Relaxed surfaces of AlLi2Pd (F-43m)

Miller indices refer to the conventional cell with roughly a = 6.0 Å. A slab's termination, or an adsorbate's site, needn't be the most stable one. Unless it was free, the lattice is the bulk crystal's, which may come from another functional.

A (110) slab (4 Al, 8 Li and 4 Pd atoms), relaxed in RPBE:
16
Lattice="4.3629 0 0 0 6.1701 0 0 0 20.8243" pbc="T T F"
Li 0 2.974 7.026
Li 2.181 4.688 7.048
Al 0 0.118 7.24
Pd 2.181 1.429 7.342
Pd 0 4.616 9.234
Al 2.181 3.095 9.294
Li 2.181 0.007 9.398
Li 0 1.585 9.401
Li 0 3.092 11.426
Li 2.181 4.67 11.424
Al 0 0.01 11.53
Pd 2.181 1.531 11.59
Pd 0 4.514 13.483
Al 2.181 3.203 13.585
Li 0 1.602 13.777
Li 2.181 6.059 13.799

A (110) slab with CO added as an adsorbate (8 Al, 1 C, 16 Li, 1 O and 8 Pd atoms), relaxed in RPBE with the first 16 atoms held:
34
Lattice="4.3629 6.1701 0 -4.3629 6.1701 0 0 0 20.8243" pbc="T T F"
Li 0 2.974 5.776
Li -2.181 4.688 5.798
Li 2.181 4.688 5.798
Li 0 9.144 5.776
Al 0 0.118 5.99
Al 0 6.288 5.99
Pd -2.181 7.599 6.092
Pd 2.181 7.599 6.092
Al -2.181 3.095 8.044
Al 2.181 3.095 8.044
Pd 0 4.616 7.984
Pd 0 10.786 7.984
Li -2.181 6.177 8.148
Li 2.181 6.177 8.148
Li 0 1.585 8.151
Li 0 7.755 8.151
Li 0 3.135 10.237
Li -2.174 4.674 10.162
Li 2.174 4.674 10.162
Li 0 9.236 10.173
Al 0 0.006 10.279
Al 0 6.128 10.283
Pd -2.182 7.682 10.292
Pd 2.182 7.682 10.292
Al -2.165 3.164 12.247
Al 2.165 3.164 12.247
Pd 0 10.649 12.207
Li 0 1.588 12.504
Pd 0 4.582 12.47
Li -2.197 6.055 12.499
Li 2.197 6.055 12.499
Li 0 7.716 12.526
C 0 5.15 14.33
O 0 5.375 15.474
